Relaxed crystal structures

InAs3Se6 (P21/m), relaxed in r2SCAN+rVV10:
{"group": "P2_1/m", "cell": {"a": 9.379, "b": 3.805, "c": 14.243, "beta": 96}, "sites": [["In", "2e", 0.1379, 0.25, 0.4456], ["As", "2e", 0.3676, 0.25, 0.9337], ["As", "2e", 0.5467, 0.25, 0.6332], ["As", "2e", 0.9167, 0.25, 0.1988], ["Se", "2e", 0.0446, 0.25, 0.6201], ["Se", "2e", 0.0576, 0.25, -0.0869], ["Se", "2e", 0.2999, 0.25, 0.2916], ["Se", "2e", 0.6344, 0.25, 0.9364], ["Se", "2e", 0.6561, 0.25, 0.4858], ["Se", "2e", 0.6618, 0.25, 0.2068]]}

InSb3Te6 (P21/m), relaxed in r2SCAN+rVV10:
{"group": "P2_1/m", "cell": {"a": 10.108, "b": 4.278, "c": 15.507, "beta": 95.63}, "sites": [["In", "2e", 0.1421, 0.25, 0.4441], ["Sb", "2e", 0.3597, 0.25, 0.9313], ["Sb", "2e", 0.5314, 0.25, 0.635], ["Sb", "2e", 0.9319, 0.25, 0.2123], ["Te", "2e", 0.0429, 0.25, 0.6172], ["Te", "2e", 0.0418, 0.25, -0.089], ["Te", "2e", 0.2902, 0.25, 0.2895], ["Te", "2e", 0.6493, 0.25, 0.9328], ["Te", "2e", 0.6601, 0.25, 0.4791], ["Te", "2e", 0.6531, 0.25, 0.2163]]}

InSb3S6 (P21/m), relaxed in r2SCAN+rVV10:
{"group": "P2_1/m", "cell": {"a": 9.07, "b": 3.826, "c": 14.118, "beta": 88.73}, "sites": [["In", "2e", 0.1487, 0.25, 0.4487], ["Sb", "2e", 0.3241, 0.25, 0.9701], ["Sb", "2e", 0.5081, 0.25, 0.6407], ["Sb", "2e", 0.9752, 0.25, 0.1979], ["S", "2e", 0.0166, 0.25, 0.6109], ["S", "2e", -0.0428, 0.25, -0.0903], ["S", "2e", 0.3269, 0.25, 0.3003], ["S", "2e", 0.5807, 0.25, 0.91], ["S", "2e", 0.6591, 0.25, 0.4903], ["S", "2e", 0.7062, 0.25, 0.173]]}

GaSb3Se6 (P21/m), relaxed in r2SCAN+rVV10:
{"group": "P2_1/m", "cell": {"a": 9.62, "b": 3.984, "c": 14.334, "beta": 85.78}, "sites": [["Ga", "2e", 0.1007, 0.25, 0.4272], ["Sb", "2e", 0.3322, 0.25, 0.9677], ["Sb", "2e", 0.5152, 0.25, 0.6217], ["Sb", "2e", 0.9551, 0.25, 0.2005], ["Se", "2e", 0.0507, 0.25, 0.5978], ["Se", "2e", -0.0342, 0.25, -0.088], ["Se", "2e", 0.294, 0.25, 0.3182], ["Se", "2e", 0.5913, 0.25, 0.9034], ["Se", "2e", 0.6532, 0.25, 0.4595], ["Se", "2e", 0.689, 0.25, 0.1797]]}

Bi3InSe6 (P21/m), relaxed in r2SCAN+rVV10:
{"group": "P2_1/m", "cell": {"a": 9.526, "b": 4.068, "c": 14.693, "beta": 92.08}, "sites": [["In", "2e", 0.1573, 0.25, 0.4527], ["Bi", "2e", 0.3513, 0.25, 0.9371], ["Bi", "2e", 0.512, 0.25, 0.6453], ["Bi", "2e", 0.9425, 0.25, 0.2184], ["Se", "2e", 0.0202, 0.25, 0.6099], ["Se", "2e", 0.0338, 0.25, 0.9073], ["Se", "2e", 0.2989, 0.25, 0.2959], ["Se", "2e", 0.6504, 0.25, 0.9278], ["Se", "2e", 0.6596, 0.25, 0.4821], ["Se", "2e", 0.656, 0.25, 0.2193]]}
